Relaxed structures from a DFT study of Cr on Si's site in SiO2 (P3221)

They can include metastable forms and reference structures, such as a clean host or a free molecule. Learned potentials proposed many of the starting structures, and made any amorphous part.

A periodic cell (CrO96Si47, charge -1, net moment 3 μB), relaxed in HSE06:
144
Lattice="-12.2981 4.2602 0 -2.4596 -12.7805 0 7.3788 4.2602 10.8321" pbc="T T T"
Si -5.993 -10.518 0.028
Si -8.489 -6.285 0.034
Cr -13.473 -6.115 0.021
Si -6.088 -1.99 -0.001
O -7.022 -5.993 0.638
O -2.171 -6.015 0.598
O -11.779 -5.883 0.644
O -12.003 2.452 0.627
O -7.075 2.515 0.63
O -4.538 -10.339 0.685
O -9.577 -1.765 0.667
O -4.64 -1.78 0.667
O -4.591 -6.766 1.143
O -7.105 -2.501 1.138
O -9.419 -6.805 1.24
O -12.023 -2.543 1.152
O -2.175 -2.485 1.168
O -9.532 1.772 1.166
O -4.595 1.805 1.156
O -2.095 -11.153 1.453
Si -10.916 -6.511 1.808
Si -6.039 -6.523 1.798
Si -1.189 -6.547 1.763
Si -3.63 -2.281 1.823
Si -8.546 -2.248 1.807
Si -10.996 1.999 1.796
Si -6.059 2.028 1.783
Si -3.574 -10.849 1.905
O -11.52 -7.889 2.402
O -6.575 -7.903 2.426
O -1.741 -7.916 2.408
O -6.571 0.642 2.424
O -4.121 -3.676 2.46
O -9.036 -3.627 2.469
O -11.498 0.614 2.451
O -1.783 0.592 2.509
O -1.087 -5.42 2.922
O -8.444 -1.113 2.949
O 1.342 -1.126 2.936
O -3.614 -9.678 3.044
O -5.971 -5.432 2.985
O -3.597 -1.195 3.013
O -5.996 3.139 2.951
O -10.807 -5.482 3.063
Si -10.021 4.297 3.542
Si -7.503 -8.517 3.595
Si -2.632 -8.538 3.606
Si -9.925 -4.283 3.645
Si -5.05 -4.284 3.632
Si -0.148 -4.292 3.584
Si -7.489 0.015 3.592
Si -2.671 -0.051 3.669
O -1.077 -3.155 4.244
O -8.416 -7.374 4.264
O -3.519 -7.367 4.267
O -10.884 -3.159 4.285
O -5.99 -3.143 4.264
O -3.606 1.073 4.339
O 1.36 1.15 4.254
O -8.406 1.154 4.261
O 0.776 -4.926 4.743
O -6.535 -0.631 4.718
O -4.093 3.623 4.73
O -9.091 3.663 4.697
O -1.656 -9.125 4.752
O -8.947 -4.85 4.797
O -4.129 -4.894 4.808
O -1.715 -0.677 4.807
Si -8.488 -6.258 5.425
Si -3.601 -6.275 5.445
Si 1.317 -6.282 5.419
Si -1.159 -2.054 5.422
Si -6.055 -2.003 5.409
Si -8.521 2.327 5.363
Si -3.627 2.253 5.432
Si 1.305 2.271 5.403
O -7.069 2.705 5.956
O -7.039 -6.057 6.085
O -2.155 -6.011 6.102
O -4.602 -1.79 6.066
O 0.294 -1.792 6.06
O -9.544 -1.739 6.077
O -2.178 2.47 6.093
O 2.757 2.505 6.059
O 2.786 -2.432 6.538
O -4.599 -6.823 6.587
O 0.305 -6.781 6.57
O -2.153 -2.582 6.573
O -7.088 -2.456 6.554
O -4.662 1.834 6.589
O 0.298 1.787 6.568
O -7.07 6.045 6.561
Si -6.149 2.098 7.137
Si -6.047 -6.571 7.247
Si -1.129 -6.511 7.243
Si -3.604 -2.313 7.226
Si -8.522 -2.216 7.239
Si 1.338 -2.233 7.209
Si -1.148 1.998 7.242
Si 3.777 2.028 7.211
O -6.833 0.728 7.588
O -1.66 -7.882 7.896
O -4.12 -3.693 7.857
O -9.033 -3.607 7.871
O 0.855 -3.614 7.881
O -1.628 0.614 7.905
O 3.272 0.654 7.881
O -4.146 4.832 7.872
O -5.962 -5.476 8.408
O -0.995 -5.396 8.396
O 3.824 -5.359 8.393
O -3.487 -1.171 8.355
O 1.392 -1.094 8.35
O -6.072 3.127 8.377
O -1.071 3.134 8.388
O 3.85 3.159 8.356
Si -7.559 0.139 8.914
Si 2.339 -8.503 9.023
Si -0.058 -4.258 9.046
Si -5.108 -4.246 9.029
Si -2.579 -0.04 9.041
Si 2.313 0.039 9.023
Si -5.098 4.231 9.029
Si -0.149 4.28 9.042
O -6.094 -3.125 9.538
O 3.74 -3.001 9.548
O 1.366 1.186 9.64
O 1.41 -7.379 9.697
O -1.011 -3.146 9.707
O -3.507 1.111 9.668
O -6.024 5.374 9.678
O -1.089 5.419 9.678
O -6.478 -0.246 9.987
O -4.153 -4.855 10.198
O 0.898 -4.874 10.189
O -1.65 -0.663 10.202
O 3.207 -0.558 10.225
O -4.175 3.585 10.179
O 5.712 3.617 10.172
O 0.779 3.664 10.211
Si 3.746 -1.974 10.787
Si -3.637 2.213 10.83
Si 6.214 2.242 10.829
Si -1.164 6.553 10.83

A periodic cell (CrO96Si47, charge -2, net moment 4 μB), relaxed in HSE06:
144
Lattice="-12.2981 4.2602 0 -2.4596 -12.7805 0 7.3788 4.2602 10.8321" pbc="T T T"
Si -13.487 -6.268 0.048
Si -1.183 -2.046 0.02
O -9.583 -1.703 0.622
O -4.645 -1.625 0.617
O -4.624 -10.283 0.671
O -2.21 -6.056 0.684
O -12.038 -5.969 0.677
O -7.093 -6.043 0.662
O -12.046 2.438 0.7
O -7.028 2.441 0.652
O -7.112 -2.418 1.048
O -4.659 -6.843 1.115
O -9.57 -6.727 1.142
O -12.015 -2.526 1.135
O -9.524 1.803 1.115
O -2.182 -11 1.239
O -2.204 -2.354 1.236
O -4.585 1.689 1.157
Si -8.551 -2.219 1.743
Si -11.014 -6.483 1.805
Si -6.079 -6.545 1.817
Si -1.152 -6.524 1.805
Si -3.682 -2.143 1.804
Si -6.039 1.939 1.804
Si -10.968 1.993 1.793
Si -3.641 -10.745 1.867
O -9.058 -3.61 2.371
O -4.238 -3.529 2.371
O -11.524 -7.856 2.467
O -6.636 -7.89 2.495
O -1.644 -7.897 2.476
O -11.419 0.614 2.496
O -6.549 0.556 2.452
O -1.728 0.69 2.562
O -5.928 -5.388 2.91
O -1.028 -5.373 2.925
O -10.947 -5.34 2.933
O -8.459 -1.137 2.939
O 1.401 -1.137 2.947
O -3.572 -9.593 2.988
O -3.648 -1.051 2.992
O -5.979 3.048 2.955
Si -7.614 -8.518 3.627
Si -2.601 -8.48 3.639
Si -5.015 -4.258 3.588
Si -0.099 -4.263 3.622
Si -9.964 -4.234 3.562
Si -7.496 -0.037 3.612
Si -9.977 4.259 3.611
Si -2.684 0.033 3.687
O -8.712 -7.464 4.138
O -10.877 -3.078 4.223
O -3.49 -7.326 4.284
O -5.981 -3.187 4.309
O -1.044 -3.123 4.254
O -8.394 1.129 4.265
O 1.362 1.099 4.288
O -3.616 1.141 4.378
O -3.899 -4.8 4.597
O -9.041 -4.885 4.678
O -1.65 -9.159 4.752
O 0.827 -4.875 4.795
O -6.589 -0.692 4.766
O -1.761 -0.67 4.809
O -9.033 3.62 4.751
O -4.251 3.631 4.801
Si -8.464 -6.296 5.277
Si 1.381 -6.255 5.413
Si -3.4 -6.126 5.401
Si -6.053 -2.053 5.444
Si -1.209 -2.045 5.439
Si -8.525 2.249 5.419
Si 1.294 2.247 5.421
Si -3.721 2.299 5.507
O -6.941 -6.197 5.556
O -1.803 -5.963 5.772
O -9.442 -1.751 6.013
O -4.604 -1.775 6.077
O 0.228 -1.757 6.108
O -2.242 2.546 6.098
O 2.741 2.457 6.078
O -7.123 2.499 6.155
O 2.705 -2.515 6.517
O -7.035 6.116 6.502
O 0.462 -6.762 6.638
O -2.2 -2.598 6.585
O -7.04 -2.509 6.631
O 0.242 1.791 6.551
O -4.123 -6.389 6.742
O -4.689 1.774 6.688
Si -1.065 -6.475 7.109
Cr -5.985 -6.674 7.221
Si -8.514 -2.293 7.221
Si 1.29 -2.233 7.221
Si 3.832 1.998 7.18
Si -1.195 2.07 7.22
Si -3.647 -2.319 7.262
Si -6.158 1.945 7.332
O -4.698 4.633 7.7
O -1.652 -7.832 7.753
O -9.064 -3.678 7.809
O -6.672 0.48 7.804
O -4.24 -3.629 7.94
O 0.826 -3.599 7.925
O 3.35 0.606 7.857
O -1.673 0.686 7.89
O -1.062 -5.362 8.286
O 1.408 -1.076 8.334
O -1.085 3.216 8.342
O 3.779 -5.479 8.428
O -3.498 -1.145 8.364
O 3.841 3.1 8.365
O -6.232 2.841 8.669
O -5.92 -5.608 8.887
Si -0.131 4.373 8.933
Si 2.346 -8.564 8.997
Si -0.144 -4.273 9.022
Si -7.571 -0.063 9.029
Si -2.593 0.003 9.021
Si 2.376 0.024 9.003
Si -5.291 4.142 9.041
Si -5.072 -4.338 9.165
O 3.809 -3.154 9.647
O 1.461 1.19 9.633
O -1.019 5.497 9.64
O 1.436 -7.419 9.675
O -1.077 -3.147 9.691
O -3.541 1.109 9.69
O -6.006 -3.133 9.764
O 6.108 0.978 9.842
O 5.753 3.587 10.132
O 0.819 3.702 10.063
O 0.76 -4.947 10.176
O 3.228 -0.657 10.188
O -6.653 -0.639 10.219
O -1.632 -0.629 10.153
O -4.21 3.618 10.16
O -3.937 -4.707 10.304
Si 1.321 -6.307 10.829
Si -1.159 -2.01 10.831
Si 3.742 -2.046 10.82
Si -3.654 2.272 10.804
Si 1.313 2.342 10.754
Si -1.114 6.596 10.814
